Relaxed crystal structures

ZrZn (Pm-3m), relaxed in PBE:
{"group": "Pm-3m", "cell": {"a": 3.338}, "sites": [["Zr", "1a", 0, 0, 0], ["Zn", "1b", 0.5, 0.5, 0.5]]}

Zr2Zn (I4/mmm), relaxed in PBE:
{"group": "I4/mmm", "cell": {"a": 3.294, "c": 11.347}, "sites": [["Zn", "2a", 0, 0, 0], ["Zr", "4e", 0, 0, 0.3433]]}

Zr3Zn2 (P42/mnm), relaxed in PBE:
{"group": "P4_2/mnm", "cell": {"a": 7.601, "c": 6.804}, "sites": [["Zn", "8j", 0.1195, 0.1195, 0.1933], ["Zr", "4f", 0.3502, 0.3502, 0], ["Zr", "4g", 0.2093, 0.7907, 0], ["Zr", "4d", 0, 0.5, 0.25]]}

Zr2PdZn (Fm-3m), relaxed in PBE:
{"group": "Fm-3m", "cell": {"a": 6.707}, "sites": [["Pd", "4a", 0, 0, 0], ["Zn", "4b", 0.5, 0.5, 0.5], ["Zr", "8c", 0.25, 0.25, 0.25]]}

ScZrZn2 (Fm-3m), relaxed in PBE:
{"group": "Fm-3m", "cell": {"a": 6.684}, "sites": [["Sc", "4a", 0, 0, 0], ["Zr", "4b", 0.5, 0.5, 0.5], ["Zn", "8c", 0.25, 0.25, 0.25]]}

ZrAg2Zn (Fm-3m), relaxed in PBE:
{"group": "Fm-3m", "cell": {"a": 6.613}, "sites": [["Zr", "4a", 0, 0, 0], ["Zn", "4b", 0.5, 0.5, 0.5], ["Ag", "8c", 0.25, 0.25, 0.25]]}

ZrPdAuZn (F-43m), relaxed in PBE:
{"group": "F-43m", "cell": {"a": 6.535}, "sites": [["Zr", "4a", 0, 0, 0], ["Zn", "4b", 0.5, 0.5, 0.5], ["Au", "4c", 0.25, 0.25, 0.25], ["Pd", "4d", 0.75, 0.75, 0.75]]}

ZrPdAuZn (P4/nmm), relaxed in PBE:
{"group": "P4/nmm", "origin": 1, "cell": {"a": 4.599, "c": 6.602}, "sites": [["Pd", "2a", 0, 0, 0], ["Au", "2b", 0, 0, 0.5], ["Zn", "2c", 0, 0.5, 0.2374], ["Zr", "2c", 0, 0.5, 0.7596]]}

Zr2PdAu3Zn2 (P-4m2), relaxed in PBE:
{"group": "P-4m2", "cell": {"a": 4.633, "c": 6.644}, "sites": [["Pd", "1a", 0, 0, 0], ["Au", "1b", 0.5, 0.5, 0], ["Au", "1c", 0.5, 0.5, 0.5], ["Au", "1d", 0, 0, 0.5], ["Zn", "2g", 0, 0.5, 0.2427], ["Zr", "2g", 0, 0.5, 0.7545]]}

Zr2PdAu3Zn2 (P4/nmm), relaxed in PBE:
{"group": "P4/nmm", "origin": 1, "cell": {"a": 4.638, "c": 13.254}, "sites": [["Pd", "2a", 0, 0, 0], ["Au", "4f", 0, 0, 0.2443], ["Au", "2b", 0, 0, 0.5], ["Zn", "2c", 0, 0.5, 0.1165], ["Zr", "2c", 0, 0.5, 0.3734], ["Zn", "2c", 0, 0.5, 0.6283], ["Zr", "2c", 0, 0.5, 0.8819]]}

Zr5Pd2Au8Zn5 (I4/mmm), relaxed in PBE:
{"group": "I4/mmm", "cell": {"a": 4.65, "c": 33.103}, "sites": [["Zn", "2a", 0, 0, 0], ["Zr", "2b", 0, 0, 0.5], ["Pd", "4d", 0, 0.5, 0.25], ["Au", "8g", 0, 0.5, 0.0506], ["Au", "8g", 0, 0.5, 0.1527], ["Zr", "4e", 0, 0, 0.1011], ["Zn", "4e", 0, 0, 0.2035], ["Zr", "4e", 0, 0, 0.2969], ["Zn", "4e", 0, 0, 0.3982]]}
